Relaxed structures from a DFT study of MoCl5 adsorbed on bare InP(110)

They can include metastable forms and reference structures, such as a clean host or a free molecule. Learned potentials proposed many of the starting structures, and made any amorphous part.

A slab (Cl5In30MoP30, net moment 1 μB), relaxed in r2SCAN+rVV10 with the first 24 atoms held:
66
Lattice="12.4857 0 0 0 11.7716 0 0 0 30" pbc="T T F"
P 2.082 1.655 5
P 6.243 1.657 5.001
P 10.404 1.655 5
P 2.081 7.543 5.002
P 6.243 7.545 5.001
P 10.405 7.543 5.002
In 0 0.414 5.651
In 4.163 0.413 5.651
In 8.323 0.413 5.651
In 0 6.3 5.651
In 4.162 6.301 5.651
In 8.323 6.301 5.651
In 2.083 2.927 7.23
In 6.243 2.928 7.231
In 10.403 2.927 7.23
In 2.08 8.813 7.234
In 6.243 8.815 7.232
In 10.406 8.813 7.234
P 0 4.403 7.308
P 4.162 4.407 7.311
P 8.323 4.407 7.311
P 0 10.293 7.313
P 4.161 10.292 7.313
P 8.325 10.292 7.313
P 6.242 1.437 9.332
P 2.064 1.456 9.368
P 10.426 1.456 9.361
In 0.002 5.908 9.387
In 4.127 5.957 9.352
In 8.358 5.957 9.361
P 2.061 7.429 9.398
P 6.243 7.409 9.387
P 10.423 7.432 9.405
In 0.004 11.697 9.435
In 8.346 11.739 9.435
In 4.136 11.728 9.454
In 6.258 3.105 11.247
P 4.113 4.415 11.334
P 0.025 4.413 11.44
P 8.396 4.423 11.363
In 2.074 2.879 11.499
In 10.454 2.91 11.464
In 6.228 8.854 11.525
P 12.483 10.186 11.525
P 4.127 10.287 11.596
P 8.333 10.298 11.582
In 2.112 8.703 11.651
In 10.371 8.716 11.657
In 0.007 0.381 13.086
In 0.011 6.209 13.216
In 8.46 0.444 13.266
P 6.201 1.659 13.287
In 4.032 0.345 13.391
In 4.035 5.853 13.414
In 8.468 5.882 13.427
P 6.247 7.128 13.4
P 10.51 1.758 13.735
P 1.988 1.727 13.767
P 2.107 7.408 13.876
P 10.404 7.42 13.884
Cl 4.484 3.985 15.081
Cl 8.09 4.06 15.301
Mo 6.427 2.252 15.646
Cl 4.807 0.355 15.901
Cl 8.108 0.701 16.128
Cl 5.809 2.936 17.738

A slab (Cl5In30MoP30, net moment 1 μB), relaxed in r2SCAN+rVV10 with the first 24 atoms held:
66
Lattice="12.4857 0 0 0 11.7716 0 0 0 30" pbc="T T F"
P 2.082 1.655 5
P 6.243 1.657 5.001
P 10.404 1.655 5
P 2.081 7.543 5.002
P 6.243 7.545 5.001
P 10.405 7.543 5.002
In 0 0.414 5.651
In 4.163 0.413 5.651
In 8.323 0.413 5.651
In 0 6.3 5.651
In 4.162 6.301 5.651
In 8.323 6.301 5.651
In 2.083 2.927 7.23
In 6.243 2.928 7.231
In 10.403 2.927 7.23
In 2.08 8.813 7.234
In 6.243 8.815 7.232
In 10.406 8.813 7.234
P 0 4.403 7.308
P 4.162 4.407 7.311
P 8.323 4.407 7.311
P 0 10.293 7.313
P 4.161 10.292 7.313
P 8.325 10.292 7.313
P 2.081 1.427 9.325
P 6.251 1.469 9.37
P 10.393 1.466 9.366
In 8.329 5.924 9.379
In 4.168 5.953 9.364
In 12.476 5.952 9.361
P 2.077 7.435 9.419
P 6.254 7.416 9.387
P 10.405 7.436 9.406
In 4.192 11.723 9.444
In 8.319 11.72 9.422
In 12.459 11.729 9.445
In 2.065 3.144 11.181
P 4.197 4.439 11.397
P 8.306 4.434 11.422
P 12.429 4.447 11.41
In 6.251 2.921 11.484
In 10.364 2.94 11.458
P 4.183 10.23 11.531
P 8.319 10.205 11.502
In 6.224 8.689 11.64
P 0.026 10.295 11.587
In 2.093 8.74 11.679
In 10.434 8.748 11.65
In 8.313 0.402 13.054
P 2.168 1.534 13.182
In 8.306 6.236 13.196
In 4.42 0.232 13.307
In 12.254 0.364 13.329
In 0.035 6.119 13.322
In 4.077 6.021 13.385
P 6.336 1.752 13.738
P 10.273 1.793 13.722
P 6.186 7.393 13.845
P 10.416 7.432 13.842
P 2.074 7.466 13.866
Cl 3.712 3.936 15.084
Cl 0.298 3.868 15.165
Mo 1.947 2.223 15.404
Cl 3.598 0.177 15.693
Cl 0.292 0.473 15.902
Cl 2.462 2.347 17.63

A slab (Cl5In30MoP30, net moment 1 μB), relaxed in r2SCAN+rVV10 with the first 24 atoms held:
66
Lattice="12.4857 0 0 0 11.7716 0 0 0 30" pbc="T T F"
P 2.082 1.655 5
P 6.243 1.657 5.001
P 10.404 1.655 5
P 2.081 7.543 5.002
P 6.243 7.545 5.001
P 10.405 7.543 5.002
In 0 0.414 5.651
In 4.163 0.413 5.651
In 8.323 0.413 5.651
In 0 6.3 5.651
In 4.162 6.301 5.651
In 8.323 6.301 5.651
In 2.083 2.927 7.23
In 6.243 2.928 7.231
In 10.403 2.927 7.23
In 2.08 8.813 7.234
In 6.243 8.815 7.232
In 10.406 8.813 7.234
P 0 4.403 7.308
P 4.162 4.407 7.311
P 8.323 4.407 7.311
P 0 10.293 7.313
P 4.161 10.292 7.313
P 8.325 10.292 7.313
P 2.081 1.427 9.326
P 6.253 1.466 9.366
P 10.395 1.469 9.37
In 8.316 5.924 9.379
In 12.479 5.949 9.361
In 4.17 5.955 9.364
P 2.082 7.435 9.419
P 6.242 7.438 9.405
P 10.393 7.414 9.388
In 4.187 11.728 9.445
In 8.328 11.72 9.422
In 12.455 11.723 9.443
In 2.095 3.143 11.182
P 4.217 4.449 11.411
P 8.34 4.434 11.422
P 12.448 4.439 11.396
In 6.281 2.94 11.459
In 10.395 2.921 11.484
P 8.326 10.205 11.502
P 12.463 10.23 11.53
In 10.421 8.689 11.639
P 4.133 10.295 11.587
In 2.066 8.74 11.678
In 6.212 8.748 11.65
In 8.331 0.402 13.053
P 1.991 1.533 13.182
In 8.339 6.236 13.196
In 12.224 0.231 13.305
In 4.391 0.363 13.33
In 4.125 6.121 13.323
In 0.082 6.022 13.383
P 6.371 1.794 13.722
P 10.308 1.751 13.738
P 6.23 7.433 13.843
P 10.459 7.394 13.845
P 2.085 7.467 13.867
Cl 0.448 3.936 15.083
Cl 3.86 3.867 15.166
Mo 2.211 2.223 15.404
Cl 0.558 0.177 15.693
Cl 3.865 0.47 15.9
Cl 1.696 2.345 17.631
